Crystal record: Hf3TaSn2 (P-3m1)

Hf3TaSn2 was modelled from Ti3TaSn2 (P-3m1; itself a constructed crystal) by replacing Ti by Hf.

Structure relaxed by r2SCAN in the program VASP. Also run on that structure: the hybrid HSE06 (VASP). Relaxed separately: PBEsol (VASP) and the machine-learned potential PET-OMAD-S.

Computing times, on virtual CPUs of a shared AMD EPYC server
Method | k-points | One run
r2SCAN (VASP) | 9×9×6 | 5.8 min on 1 CPU
PBEsol (VASP) | 9×9×6 | 2.3 min on 1 CPU
MGGAC (VASP) | 9×9×6 | 5 min on 1 CPU
revTPSS (VASP) | 9×9×6 | 5.6 min on 1 CPU
HSE06 (VASP) | 8×8×6 | 28 min on 16 CPUs
PET-OMAD-S | n/a | under 1 s on 1 CPU
One run is the wall time to compute the 6-atom cell from scratch, at fixed geometry with those k-points, plus any analysis of its bands, orbitals and charges, which differs between methods. HSE06 (VASP) takes its exact exchange from every second k-point along each axis.

HSE06 tends to make a metal's bands too wide and its moments too large, so a GGA is often nearer to measurement. The density of states is a broadened average over interpolated bands, and can be 20% or more from the value at the Fermi level itself.

The crystal is trigonal (P-3m1). Its primitive cell in POSCAR format:
Hf3TaSn2
1.0
4.9144 0 0
-2.4572 4.256 0
0 0 5.9056
Hf Sn Ta
3 2 1
Direct
0 0 0
0.3333 0.6667 0.2938
0.6667 0.3333 0.7062
0.3333 0.6667 0.7793
0.6667 0.3333 0.2207
0 0 0.5

Formation energy (eV/atom): r2SCAN gives −0.246, PBEsol gives −0.280, PET-OMAD-S gives −0.280
Volume per atom (Å³): r2SCAN gives 20.59, PBEsol gives 20.13, PET-OMAD-S gives 20.24
Bulk modulus (GPa): r2SCAN gives 135, PBEsol gives 137, PET-OMAD-S gives 129
Density of states at E_F (states/eV per atom): r2SCAN gives 0.46, HSE06 gives 0.34, PBEsol gives 0.51
Shear modulus (GPa): r2SCAN gives 45, PBEsol gives 44, PET-OMAD-S gives 38
Debye temperature from elasticity (K): r2SCAN gives 230, PBEsol gives 226, PET-OMAD-S gives 209
Highest phonon at Γ (cm⁻¹): PBEsol gives 195, PET-OMAD-S gives 194

It has no band gap in r2SCAN. It has none in HSE06 either.

At 0 K, PBEsol finds no imaginary vibration at the zone centre.